Relaxed structures: BaSrMgMoO6

Hydrostatic pressure was applied to BaSrMgMoO6. The atoms and the lattice relaxed at each pressure.

BaSrMgMoO6 (F-43m), relaxed in AM05 (VASP):
{"group": "F-43m", "cell": {"a": 7.98}, "sites": [["Ba", "4c", 0.25, 0.25, 0.25], ["Mg", "4a", 0, 0, 0], ["Mo", "4b", 0, 0, 0.5], ["O", "24f", 0, 0, 0.2598], ["Sr", "4d", 0.25, 0.25, 0.75]]}

BaSrMgMoO6 (F-43m), relaxed in r2SCAN+SOC (our DFT code):
{"group": "F-43m", "cell": {"a": 8.002}, "sites": [["Ba", "4c", 0.25, 0.25, 0.25], ["Mg", "4a", 0, 0, 0], ["Mo", "4b", 0, 0, 0.5], ["O", "24f", 0, 0, 0.2601], ["Sr", "4d", 0.25, 0.25, 0.75]]}

BaSrMgMoO6 (F-43m), at 5 GPa, relaxed in r2SCAN (our DFT code):
{"group": "F-43m", "cell": {"a": 7.914}, "sites": [["Ba", "4c", 0.25, 0.25, 0.25], ["Mg", "4a", 0, 0, 0], ["Mo", "4b", 0, 0, 0.5], ["O", "24f", 0, 0, 0.2587], ["Sr", "4d", 0.25, 0.25, 0.75]]}

BaSrMgMoO6 (F-43m), at 5 GPa, relaxed in PBEsol (our DFT code):
{"group": "F-43m", "cell": {"a": 7.876}, "sites": [["Ba", "4c", 0.25, 0.25, 0.25], ["Mg", "4a", 0, 0, 0], ["Mo", "4b", 0, 0, 0.5], ["O", "24f", 0, 0, 0.2581], ["Sr", "4d", 0.25, 0.25, 0.75]]}

BaSrMgMoO6 (F-43m), at 5 GPa, relaxed in r2SCAN+SOC (our DFT code):
{"group": "F-43m", "cell": {"a": 7.914}, "sites": [["Ba", "4c", 0.25, 0.25, 0.25], ["Mg", "4a", 0, 0, 0], ["Mo", "4b", 0, 0, 0.5], ["O", "24f", 0, 0, 0.2587], ["Sr", "4d", 0.25, 0.25, 0.75]]}

BaSrMgMoO6 (F-43m), at 10 GPa, relaxed in r2SCAN (our DFT code):
{"group": "F-43m", "cell": {"a": 7.838}, "sites": [["Ba", "4c", 0.25, 0.25, 0.25], ["Mg", "4a", 0, 0, 0], ["Mo", "4b", 0, 0, 0.5], ["O", "24f", 0, 0, 0.2576], ["Sr", "4d", 0.25, 0.25, 0.75]]}

BaSrMgMoO6 (F-43m), at 10 GPa, relaxed in PBEsol (our DFT code):
{"group": "F-43m", "cell": {"a": 7.8}, "sites": [["Ba", "4c", 0.25, 0.25, 0.25], ["Mg", "4a", 0, 0, 0], ["Mo", "4b", 0, 0, 0.5], ["O", "24f", 0, 0, 0.257], ["Sr", "4d", 0.25, 0.25, 0.75]]}

BaSrMgMoO6 (F-43m), at 10 GPa, relaxed in r2SCAN+SOC (our DFT code):
{"group": "F-43m", "cell": {"a": 7.838}, "sites": [["Ba", "4c", 0.25, 0.25, 0.25], ["Mg", "4a", 0, 0, 0], ["Mo", "4b", 0, 0, 0.5], ["O", "24f", 0, 0, 0.2576], ["Sr", "4d", 0.25, 0.25, 0.75]]}

BaSrMgMoO6 (F-43m), at 15 GPa, relaxed in r2SCAN (our DFT code):
{"group": "F-43m", "cell": {"a": 7.771}, "sites": [["Ba", "4c", 0.25, 0.25, 0.25], ["Mg", "4a", 0, 0, 0], ["Mo", "4b", 0, 0, 0.5], ["O", "24f", 0, 0, 0.2566], ["Sr", "4d", 0.25, 0.25, 0.75]]}

BaSrMgMoO6 (F-43m), at 15 GPa, relaxed in PBEsol (our DFT code):
{"group": "F-43m", "cell": {"a": 7.733}, "sites": [["Ba", "4c", 0.25, 0.25, 0.25], ["Mg", "4a", 0, 0, 0], ["Mo", "4b", 0, 0, 0.5], ["O", "24f", 0, 0, 0.256], ["Sr", "4d", 0.25, 0.25, 0.75]]}

BaSrMgMoO6 (F-43m), at 15 GPa, relaxed in r2SCAN+SOC (our DFT code):
{"group": "F-43m", "cell": {"a": 7.771}, "sites": [["Ba", "4c", 0.25, 0.25, 0.25], ["Mg", "4a", 0, 0, 0], ["Mo", "4b", 0, 0, 0.5], ["O", "24f", 0, 0, 0.2566], ["Sr", "4d", 0.25, 0.25, 0.75]]}

BaSrMgMoO6 (F-43m), at 20 GPa, relaxed in r2SCAN (our DFT code):
{"group": "F-43m", "cell": {"a": 7.712}, "sites": [["Ba", "4c", 0.25, 0.25, 0.25], ["Mg", "4a", 0, 0, 0], ["Mo", "4b", 0, 0, 0.5], ["O", "24f", 0, 0, 0.2558], ["Sr", "4d", 0.25, 0.25, 0.75]]}

BaSrMgMoO6 (F-43m), at 20 GPa, relaxed in PBEsol (our DFT code):
{"group": "F-43m", "cell": {"a": 7.673}, "sites": [["Ba", "4c", 0.25, 0.25, 0.25], ["Mg", "4a", 0, 0, 0], ["Mo", "4b", 0, 0, 0.5], ["O", "24f", 0, 0, 0.2552], ["Sr", "4d", 0.25, 0.25, 0.75]]}

BaSrMgMoO6 (F-43m), at 20 GPa, relaxed in AM05 (VASP):
{"group": "F-43m", "cell": {"a": 7.682}, "sites": [["Ba", "4c", 0.25, 0.25, 0.25], ["Mg", "4a", 0, 0, 0], ["Mo", "4b", 0, 0, 0.5], ["O", "24f", 0, 0, 0.2554], ["Sr", "4d", 0.25, 0.25, 0.75]]}

BaSrMgMoO6 (F-43m), at 20 GPa, relaxed in r2SCAN+SOC (our DFT code):
{"group": "F-43m", "cell": {"a": 7.711}, "sites": [["Ba", "4c", 0.25, 0.25, 0.25], ["Mg", "4a", 0, 0, 0], ["Mo", "4b", 0, 0, 0.5], ["O", "24f", 0, 0, 0.2558], ["Sr", "4d", 0.25, 0.25, 0.75]]}
